Relaxed crystal structures

NiCoF6 (P21/c), relaxed in r2SCAN+U:
{"group": "P2_1/c", "cell": {"a": 7.094, "b": 4.901, "c": 5.213, "beta": 96.41}, "sites": [["Co", "2a", 0, 0, 0], ["Ni", "2b", 0.5, 0, 0], ["F", "4e", 0.0615, 0.8082, 0.325], ["F", "4e", 0.4258, 0.6743, 0.2024], ["F", "4e", 0.2577, 0.1325, 0.0044]]}

NeCoF3 (I4/mcm), relaxed in r2SCAN+U:
{"group": "I4/mcm", "cell": {"a": 5.417, "c": 7.714}, "sites": [["Ne", "4a", 0, 0, 0.25], ["Co", "4d", 0, 0.5, 0], ["F", "4b", 0, 0.5, 0.25], ["F", "8h", 0.2412, 0.7412, 0]]}

HeCo2F6 (C2), relaxed in r2SCAN+U:
{"group": "C2", "cell": {"a": 9.334, "b": 5.367, "c": 5.377, "beta": 125.05}, "sites": [["He", "2a", 0, 0, 0], ["Co", "4c", 0.2499, 0.9976, 0.75], ["F", "2a", 0, 0.5247, 0], ["F", "2b", 0, 0.9651, 0.5], ["F", "4c", 0.2352, 0.2415, 0.9761], ["F", "4c", 0.2352, 0.2576, 0.4794]]}
